Relaxed structures: Fdd2 Y3Ge5(010) on P21/c Bi2O3(010)

1 cell of Y3Ge5(010) on 1 of Bi2O3(010), with [100] along [100]; the film is strained by +2.3% and +0.2% in the plane and −0.5% along its normal. The learned potential PET-MAD placed the film on the substrate, for up to three pairs of terminations. DFT then relaxed up to 6 Å on each side of the interface, with the rest of the substrate held and the rest of the film rigid, and the same atoms of each slab alone.

The interface (20 Bi, 15 Ge, 30 O and 9 Y atoms), relaxed in r2SCAN+rVV10:
74
Lattice="5.8694 0 0 2.8711 6.8692 0 0 0 46.08" pbc="T T F"
O 6.4 4.808 6.991
Bi 8.233 5.796 7.054
O 3.384 4.24 8.049
Bi 3.431 1.818 8.185
O 1.498 0.028 8.332
Bi 5.336 4.848 8.821
O 7.453 6.756 8.8
O 5.311 2.51 8.94
Bi 0.515 0.858 10.002
O 2.507 2.023 10.058
O 3.863 5.469 11.011
Bi 1.961 4.389 11.105
Bi 3.814 1.535 12.223
O 6.83 6.01 12.208
O 5.921 3.356 12.336
O 2.82 3.513 12.85
O 1.91 0.859 12.978
Bi 4.927 5.334 12.963
Bi 6.785 2.506 14.1
O 4.839 1.423 14.213
O 6.275 4.857 15.001
Bi 8.221 5.941 15.114
O 3.346 4.293 16.237
Bi 3.491 1.9 16.252
O 1.384 0.079 16.364
O 7.356 6.79 16.879
O 5.395 2.576 17.007
Bi 5.249 4.97 16.992
Bi 0.52 0.928 18.129
O 2.466 2.012 18.242
O 3.901 5.447 19.03
Bi 1.955 4.363 19.143
Bi 3.814 1.535 20.28
O 6.83 6.01 20.265
O 5.921 3.356 20.393
O 2.82 3.513 20.908
O 1.906 0.853 20.957
Bi 4.936 5.364 21.02
Bi 6.817 2.554 22.148
O 4.722 1.516 22.335
O 6.346 4.741 22.995
Bi 8.307 5.904 23.278
O 3.384 4.156 24.145
Bi 3.638 1.888 24.246
O 4.296 6.77 24.258
O 5.496 2.524 24.872
Bi 5.298 4.873 24.971
O 7.332 6.634 25.101
Bi 1.085 1.291 26.09
O 3.329 1.739 27.005
Y 7.155 6.715 27.355
Ge 4.187 5.671 27.705
Y 3.115 3.06 28.666
Ge 6.027 4.295 28.787
Ge 6.165 1.835 28.898
Ge 4.397 0.786 30.346
Y 4.489 6.572 30.453
Ge 7.649 5.16 30.647
Ge 3.012 2.374 31.791
Y 5.936 3.059 31.828
Ge 4.115 5.19 32.936
Y 7.309 6.591 33.239
Ge 1.573 0.805 33.32
Ge 5.943 4.224 34.625
Y 2.939 3.14 34.683
Ge 5.598 1.743 35.026
Ge 7.44 5.671 36.074
Y 4.468 6.492 36.076
Ge 3.243 1.815 37.324
Y 5.981 3.176 37.55
Ge 2.91 4.223 37.745
Y 7.391 6.58 38.811
Ge 1.421 0.913 38.973
Ge 4.658 5.395 39.092

The slab of P21/c Bi2O3(010) alone (20 Bi and 30 O atoms), relaxed in r2SCAN+rVV10:
50
Lattice="5.8694 0 0 2.8711 6.8692 0 0 0 33.6" pbc="T T F"
O 6.4 4.808 7.17
Bi 8.233 5.796 7.233
O 3.384 4.24 8.227
Bi 3.431 1.818 8.363
O 1.498 0.028 8.51
Bi 5.336 4.848 9
O 7.453 6.756 8.979
O 5.311 2.51 9.118
Bi 0.515 0.858 10.181
O 2.507 2.023 10.237
O 3.863 5.469 11.189
Bi 1.961 4.389 11.284
Bi 3.814 1.535 12.401
O 6.83 6.01 12.386
O 5.921 3.356 12.514
O 2.82 3.513 13.029
Bi 4.927 5.334 13.142
O 1.91 0.859 13.156
Bi 6.785 2.506 14.279
O 4.839 1.423 14.392
O 6.275 4.857 15.18
Bi 8.221 5.941 15.293
Bi 3.491 1.9 16.43
O 3.346 4.293 16.415
O 1.384 0.079 16.543
O 7.356 6.79 17.058
O 5.395 2.576 17.185
Bi 5.249 4.97 17.17
Bi 0.52 0.928 18.308
O 2.466 2.012 18.421
O 3.901 5.447 19.209
Bi 1.955 4.363 19.322
O 6.83 6.01 20.444
Bi 3.814 1.535 20.459
O 5.921 3.356 20.572
O 2.82 3.513 21.086
O 1.912 0.857 21.211
Bi 4.918 5.326 21.177
Bi 6.778 2.473 22.317
O 4.881 1.402 22.403
O 6.236 4.844 23.372
Bi 8.216 5.999 23.408
O 3.414 4.363 24.501
O 1.286 0.108 24.601
Bi 3.395 2.018 24.589
O 7.259 6.849 25.081
Bi 5.3 5.048 25.23
O 5.353 2.624 25.352
Bi 0.487 1.063 26.344
O 2.332 2.042 26.413

The strained slab of Fdd2 Y3Ge5(010) alone (15 Ge and 9 Y atoms), relaxed in r2SCAN+rVV10:
24
Lattice="5.8694 0 0 2.8711 6.8692 0 0 0 25.6" pbc="T T F"
Ge 4.32 5.64 6.983
Y 7.265 6.338 7.237
Ge 5.974 1.781 8.096
Ge 5.731 4.212 8.445
Y 2.91 3.179 8.481
Ge 4.317 0.794 9.857
Y 4.325 6.618 9.894
Ge 7.517 5.175 10.215
Ge 2.842 2.309 11.292
Y 5.76 3.05 11.332
Ge 3.955 5.199 12.44
Y 7.15 6.6 12.743
Ge 1.414 0.815 12.824
Ge 5.783 4.233 14.129
Y 2.78 3.149 14.187
Ge 5.438 1.753 14.53
Ge 7.281 5.68 15.578
Y 4.309 6.501 15.58
Ge 3.083 1.825 16.827
Y 5.821 3.186 17.054
Ge 2.751 4.233 17.248
Y 7.232 6.589 18.315
Ge 1.261 0.923 18.477
Ge 4.499 5.405 18.596

The interface (20 Bi, 15 Ge, 30 O and 9 Y atoms), relaxed in r2SCAN+rVV10:
74
Lattice="5.8694 0 0 2.8711 6.8692 0 0 0 46.08" pbc="T T F"
O 6.4 4.808 6.613
Bi 8.233 5.796 6.676
O 3.384 4.24 7.67
Bi 3.431 1.818 7.806
O 1.498 0.028 7.953
Bi 5.336 4.848 8.443
O 7.453 6.756 8.422
O 5.311 2.51 8.561
Bi 0.515 0.858 9.624
O 2.507 2.023 9.68
O 3.863 5.469 10.632
Bi 1.961 4.389 10.727
Bi 3.814 1.535 11.844
O 6.83 6.01 11.829
O 5.921 3.356 11.957
O 2.82 3.513 12.472
O 1.91 0.859 12.599
Bi 4.927 5.334 12.585
Bi 6.785 2.506 13.722
O 4.839 1.423 13.835
O 6.275 4.857 14.623
Bi 8.221 5.941 14.736
Bi 3.491 1.9 15.873
O 3.346 4.293 15.858
O 1.384 0.079 15.986
O 7.356 6.79 16.5
O 5.395 2.576 16.628
Bi 5.249 4.97 16.613
Bi 0.52 0.928 17.75
O 2.466 2.012 17.864
O 3.901 5.447 18.652
Bi 1.955 4.363 18.765
Bi 3.814 1.535 19.902
O 6.83 6.01 19.887
O 5.921 3.356 20.015
O 2.82 3.513 20.529
O 1.89 0.856 20.598
Bi 4.931 5.335 20.619
Bi 6.773 2.487 21.764
O 4.774 1.489 21.914
O 6.36 4.794 22.685
Bi 8.279 5.974 22.774
O 1.44 0.072 23.914
O 3.444 4.339 23.863
Bi 3.441 2.023 23.975
O 7.309 6.798 24.49
Bi 5.379 5.066 24.591
O 5.398 2.541 24.681
Bi 0.418 0.933 25.746
O 2.249 2.244 25.952
Y 2.319 3.314 27.812
Ge 5.002 4.724 27.907
Ge 5.369 2.355 28.253
Ge 6.818 5.835 29.146
Y 0.822 0.025 29.498
Ge 3.502 1.385 29.671
Ge 2.241 4.367 30.837
Y 5.2 3.615 30.921
Ge 1.147 1.471 32.012
Y 3.819 0.066 32.284
Ge 3.673 5.844 32.339
Ge 5.182 2.402 33.682
Y 2.318 3.486 33.762
Ge 5.513 4.887 34.066
Y 0.837 0.164 35.161
Ge 3.751 0.922 35.2
Ge 7.799 4.902 36.281
Y 5.115 3.463 36.595
Ge 2.242 2.404 36.654
Y 3.695 0.047 38.008
Ge 3.75 5.869 38.021
Ge 6.445 1.435 38.43
Y 2.18 3.756 39.25
Ge 5.125 4.408 39.499

The strained slab of Fdd2 Y3Ge5(010) alone (15 Ge and 9 Y atoms), relaxed in r2SCAN+rVV10:
24
Lattice="5.8694 0 0 2.8711 6.8692 0 0 0 25.6" pbc="T T F"
Ge 4.925 4.715 7.012
Ge 5.319 2.331 7.142
Y 2.212 3.52 7.262
Ge 6.685 5.873 8.313
Y 0.754 0.074 8.534
Ge 3.5 1.414 8.726
Y 5.13 3.628 9.998
Ge 2.173 4.428 10.011
Ge 1.144 1.522 11.058
Y 3.788 0.092 11.382
Ge 3.65 5.891 11.441
Ge 5.155 2.431 12.778
Y 2.29 3.515 12.858
Ge 5.485 4.916 13.162
Y 0.81 0.194 14.257
Ge 3.723 0.951 14.296
Ge 7.772 4.931 15.377
Ge 2.215 2.433 15.75
Y 5.088 3.493 15.691
Y 3.667 0.076 17.104
Ge 3.723 5.898 17.118
Ge 6.417 1.465 17.526
Y 2.153 3.786 18.346
Ge 5.098 4.437 18.596
